Relaxed structures: R-3m B6O(0001) on P2/c InTaO4(010)

2 cells of B6O(0001) on 2 of InTaO4(010), with [11-20] along [001]; the film is strained by +4.1% and −4.1% in the plane and +0.3% along its normal. The learned potential PET-MAD placed the film on the substrate, for up to three pairs of terminations. DFT then relaxed up to 6 Å on each side of the interface, with the rest of the substrate held and the rest of the film rigid, and the same atoms of each slab alone.

The interface (96 B, 16 In, 80 O and 16 Ta atoms), relaxed in r2SCAN+rVV10:
208
Lattice="0.1197 5.1607 0 -9.6746 0 0 0 0 51.2" pbc="T T F"
O -6.085 0.309 6.533
O -1.248 0.309 6.533
O -8.371 2.278 6.533
O -3.533 2.278 6.533
In -4.75 3.875 7.07
In 0.087 3.875 7.07
Ta -7.229 1.293 7.652
Ta -2.392 1.293 7.652
O -6.134 2.853 8.171
O -1.297 2.853 8.171
O -8.2 4.894 8.171
O -3.363 4.894 8.171
O -6.207 0.305 9.319
O -1.37 0.305 9.319
O -8.248 2.276 9.318
O -3.411 2.276 9.318
Ta -7.167 3.87 9.765
Ta -2.329 3.87 9.765
In -4.808 1.29 10.571
In 0.03 1.29 10.571
O -5.931 3.086 10.946
O -1.094 3.086 10.946
O -8.404 4.654 10.945
O -3.566 4.654 10.945
O -5.989 0.511 12.3
O -1.152 0.511 12.3
O -8.463 2.07 12.3
O -3.626 2.07 12.3
In -4.747 3.87 12.641
In 0.09 3.87 12.641
Ta -7.226 1.29 13.5
Ta -2.389 1.29 13.5
O -6.149 2.906 13.913
O -1.312 2.906 13.913
O -8.183 4.835 13.913
O -3.346 4.835 13.913
O -6.209 0.326 15.093
O -1.372 0.326 15.093
O -8.243 2.255 15.093
O -3.406 2.255 15.093
Ta -7.166 3.87 15.505
Ta -2.329 3.87 15.505
In -4.807 1.29 16.365
In 0.03 1.29 16.365
O -5.929 3.091 16.706
O -1.092 3.091 16.706
O -8.403 4.65 16.706
O -3.566 4.65 16.706
O -5.989 0.511 18.081
O -1.152 0.511 18.081
O -8.463 2.07 18.081
O -3.626 2.07 18.081
In -4.747 3.87 18.422
In 0.09 3.87 18.422
Ta -7.226 1.29 19.282
Ta -2.389 1.29 19.282
O -6.149 2.906 19.694
O -1.312 2.906 19.694
O -8.183 4.835 19.694
O -3.346 4.835 19.694
O -6.209 0.326 20.874
O -1.372 0.326 20.874
O -8.243 2.255 20.874
O -3.406 2.255 20.874
Ta -7.166 3.87 21.287
Ta -2.329 3.87 21.287
In -4.807 1.29 22.146
In 0.03 1.29 22.146
O -5.929 3.091 22.487
O -1.092 3.091 22.487
O -8.403 4.65 22.487
O -3.566 4.65 22.487
O -5.987 0.513 23.789
O -8.488 2.062 23.841
O -1.199 0.491 23.873
O -3.61 2.065 23.936
In -9.58 3.868 24.171
In -4.777 3.875 24.197
Ta -7.214 1.288 25.028
Ta -2.384 1.249 25.131
O -8.133 4.787 25.361
O -6.082 2.839 25.465
O -1.271 2.877 25.531
O -3.414 4.808 25.587
O -6.151 0.262 26.473
O -1.335 0.269 26.597
O -8.206 2.221 26.635
O -3.369 2.202 26.8
Ta -7.222 3.89 26.997
Ta -2.239 3.866 26.964
In -4.895 1.105 27.905
O -8.398 4.716 28.045
In -9.369 1.481 28.41
O -5.857 3.551 28.415
O -1.09 3.313 28.463
O -3.304 4.716 28.472
B -6.166 3.067 29.708
B -1.242 0.527 29.847
B -6.093 1.331 29.83
B -7.679 2.165 29.842
B -1.187 3.925 29.754
B -2.674 4.833 29.75
O -3.427 2.245 30.557
O -8.204 4.798 30.706
B -2.615 1.032 30.826
B -4.943 2.22 30.824
B -2.558 3.418 30.83
B -7.431 3.575 30.848
B -7.443 0.81 30.884
B -0.024 4.766 30.861
B -5.763 0.83 31.496
B -0.95 0.983 31.515
B -8.237 2.194 31.522
B -0.864 3.373 31.478
B -5.726 3.599 31.456
B -3.361 4.805 31.458
O -4.851 4.774 31.706
O -0.077 2.169 31.769
B -2.33 0.505 32.532
B -5.531 2.215 32.544
B -7.082 3.084 32.542
B -2.237 3.909 32.518
B -7.101 1.334 32.569
B -0.66 4.762 32.56
B -7.754 0.51 33.881
B -2.895 1.332 33.877
B -4.438 2.226 33.856
B -2.864 3.09 33.863
B -7.666 3.916 33.877
B -9.223 4.797 33.86
O -0.237 2.232 34.698
O -5.015 4.812 34.698
B -4.273 0.842 34.923
B -9.112 1.014 34.925
B -1.737 2.212 34.924
B -9.05 3.422 34.923
B -4.215 3.594 34.925
B -6.515 4.793 34.924
B -2.579 0.834 35.576
B -7.418 1.006 35.577
B -5.053 2.218 35.571
B -7.357 3.414 35.576
B -2.521 3.587 35.577
B -0.156 4.798 35.571
O -6.555 2.197 35.8
O -1.657 4.777 35.8
B -8.792 0.508 36.627
B -3.928 1.339 36.629
B -2.341 2.207 36.644
B -3.894 3.089 36.627
B -8.705 3.919 36.629
B -7.118 4.787 36.644
B -4.536 0.509 37.966
B -9.347 1.34 37.972
B -1.227 2.221 37.955
B -9.314 3.09 37.966
B -4.45 3.92 37.972
B -6.004 4.802 37.955
O -6.687 2.232 38.798
O -1.79 4.812 38.798
B -1.048 0.842 39.022
B -5.887 1.014 39.024
B -8.187 2.212 39.024
B -5.825 3.422 39.022
B -0.99 3.594 39.024
B -3.29 4.793 39.024
B -9.029 0.834 39.676
B -4.193 1.006 39.676
B -1.828 2.218 39.671
B -4.132 3.414 39.676
B -8.971 3.587 39.676
B -6.606 4.798 39.671
O -3.33 2.197 39.9
O -8.107 4.777 39.9
B -5.567 0.508 40.726
B -0.703 1.339 40.729
B -8.791 2.207 40.744
B -0.67 3.089 40.726
B -5.48 3.919 40.729
B -3.894 4.787 40.744
B -1.344 0.512 42.046
B -6.15 1.35 42.048
B -7.687 2.231 42.033
B -6.122 3.092 42.046
B -1.252 3.931 42.048
B -2.789 4.811 42.033
O -3.495 2.245 42.785
O -8.273 4.825 42.785
B -7.539 0.836 43.073
B -2.709 1.045 43.065
B -4.976 2.219 43.089
B -2.642 3.417 43.073
B -7.487 3.625 43.065
B -0.079 4.8 43.089
B -5.822 0.826 43.729
B -0.993 1.036 43.738
B -8.332 2.232 43.748
B -0.925 3.406 43.729
B -5.771 3.616 43.738
B -3.435 4.812 43.748
O -0.139 2.206 43.954
O -4.917 4.787 43.954
B -2.34 0.47 44.681
B -7.132 1.414 44.683
B -5.723 2.216 44.707
B -7.117 3.05 44.681
B -2.235 3.994 44.683
B -0.826 4.796 44.707

The strained slab of R-3m B6O(0001) alone (96 B and 16 O atoms), relaxed in r2SCAN+rVV10:
112
Lattice="0.1197 5.1607 0 -9.6746 0 0 0 0 28" pbc="T T F"
B -1.347 0.441 6.568
B -6.139 1.349 6.566
B -7.566 2.205 6.558
B -6.125 3.022 6.568
B -1.242 3.928 6.566
B -2.669 4.784 6.558
O -3.445 2.212 7.321
O -8.223 4.794 7.321
B -7.479 0.811 7.535
B -2.654 1.004 7.544
B -4.941 2.186 7.52
B -2.581 3.39 7.535
B -7.432 3.585 7.544
B -0.044 4.764 7.52
B -5.787 0.798 8.193
B -0.961 0.996 8.19
B -8.282 2.2 8.179
B -0.89 3.377 8.193
B -5.739 3.577 8.19
B -3.384 4.779 8.179
O -0.098 2.171 8.451
O -4.876 4.752 8.451
B -2.339 0.488 9.24
B -7.145 1.322 9.242
B -7.116 3.069 9.24
B -2.247 3.901 9.241
B -5.571 2.186 9.25
B -0.674 4.766 9.25
B -7.786 0.497 10.573
B -2.918 1.321 10.579
B -4.467 2.208 10.558
B -2.889 3.077 10.573
B -7.696 3.902 10.579
B -9.244 4.788 10.558
O -0.264 2.219 11.399
O -5.042 4.799 11.399
B -4.3 0.829 11.623
B -9.139 1.001 11.626
B -1.764 2.199 11.625
B -9.077 3.409 11.623
B -4.242 3.581 11.626
B -6.542 4.779 11.625
B -2.606 0.821 12.277
B -7.445 0.993 12.277
B -5.08 2.205 12.272
B -7.384 3.401 12.277
B -2.548 3.574 12.277
B -0.183 4.785 12.272
O -6.582 2.184 12.501
O -1.684 4.764 12.501
B -8.819 0.495 13.328
B -3.954 1.326 13.33
B -2.368 2.194 13.345
B -3.921 3.076 13.328
B -8.732 3.906 13.33
B -7.145 4.774 13.345
B -4.563 0.496 14.667
B -9.374 1.327 14.673
B -1.254 2.208 14.656
B -9.341 3.077 14.667
B -4.477 3.907 14.673
B -6.031 4.789 14.656
O -6.714 2.219 15.498
O -1.817 4.799 15.498
B -1.075 0.829 15.722
B -5.914 1.001 15.725
B -8.214 2.199 15.724
B -5.852 3.409 15.722
B -1.017 3.581 15.725
B -3.317 4.779 15.724
B -9.056 0.821 16.376
B -4.22 0.993 16.377
B -1.855 2.205 16.371
B -4.159 3.401 16.376
B -8.998 3.574 16.377
B -6.633 4.785 16.371
O -3.357 2.184 16.6
O -8.134 4.764 16.6
B -5.594 0.495 17.427
B -0.73 1.326 17.429
B -8.818 2.194 17.444
B -0.697 3.076 17.427
B -5.507 3.906 17.429
B -3.921 4.774 17.444
B -1.371 0.499 18.747
B -6.177 1.337 18.749
B -7.714 2.218 18.734
B -6.149 3.079 18.747
B -1.28 3.918 18.749
B -2.816 4.798 18.734
O -3.522 2.232 19.486
O -8.3 4.812 19.486
B -7.566 0.823 19.774
B -2.736 1.032 19.766
B -5.003 2.206 19.79
B -2.669 3.404 19.774
B -7.514 3.612 19.766
B -0.106 4.787 19.79
B -5.849 0.812 20.43
B -1.02 1.023 20.438
B -8.359 2.219 20.449
B -0.952 3.393 20.43
B -5.798 3.603 20.438
B -3.462 4.799 20.449
O -0.166 2.193 20.655
O -4.944 4.774 20.655
B -2.367 0.457 21.381
B -7.159 1.401 21.384
B -5.75 2.203 21.408
B -7.144 3.037 21.381
B -2.262 3.981 21.384
B -0.853 4.783 21.408
